Relaxed crystal structures

LiTaO2F2 (Cmmm), relaxed in r2SCAN:
{"group": "Cmmm", "cell": {"a": 6.726, "b": 6.665, "c": 3.007}, "sites": [["Ta", "2a", 0, 0, 0], ["Li", "2c", 0.5, 0, 0.5], ["F", "4g", 0.2925, 0, 0], ["O", "4j", 0, 0.1904, 0.5]]}

Zn3TaO3F5 (Pmm2), relaxed in r2SCAN:
{"group": "Pmm2", "cell": {"a": 3.084, "b": 6.647, "c": 6.729}, "sites": [["Ta", "1a", 0, 0, 0.025], ["Zn", "1c", 0.5, 0, 0.489], ["Zn", "1d", 0.5, 0.5, 0.0027], ["Zn", "1b", 0, 0.5, 0.5061], ["O", "1a", 0, 0, 0.299], ["O", "2h", 0.5, 0.1903, 0.9991], ["F", "1a", 0, 0, 0.7069], ["F", "1b", 0, 0.5, 0.2051], ["F", "1b", 0, 0.5, 0.8061], ["F", "2h", 0.5, 0.3026, 0.5108]]}

Mg3TaO3F5 (Pmm2), relaxed in r2SCAN:
{"group": "Pmm2", "cell": {"a": 3.047, "b": 6.616, "c": 6.653}, "sites": [["Ta", "1a", 0, 0, 0.025], ["Mg", "1c", 0.5, 0, 0.4984], ["Mg", "1d", 0.5, 0.5, -0.0057], ["Mg", "1b", 0, 0.5, 0.498], ["O", "1a", 0, 0, 0.2985], ["O", "2h", 0.5, 0.1911, 0.9916], ["F", "1a", 0, 0, 0.6966], ["F", "1b", 0, 0.5, 0.1948], ["F", "1b", 0, 0.5, 0.7991], ["F", "2h", 0.5, 0.3036, 0.5017]]}

GaTi2TaO8 (Pmmm), relaxed in r2SCAN:
{"group": "Pmmm", "cell": {"a": 6.505, "b": 6.581, "c": 2.995}, "sites": [["Ta", "1a", 0, 0, 0], ["Ga", "1d", 0.5, 0, 0.5], ["Ti", "1g", 0, 0.5, 0.5], ["Ti", "1f", 0.5, 0.5, 0], ["O", "2i", 0.2989, 0, 0], ["O", "2n", 0, 0.1974, 0.5], ["O", "2k", 0.1898, 0.5, 0], ["O", "2p", 0.5, 0.3078, 0.5]]}
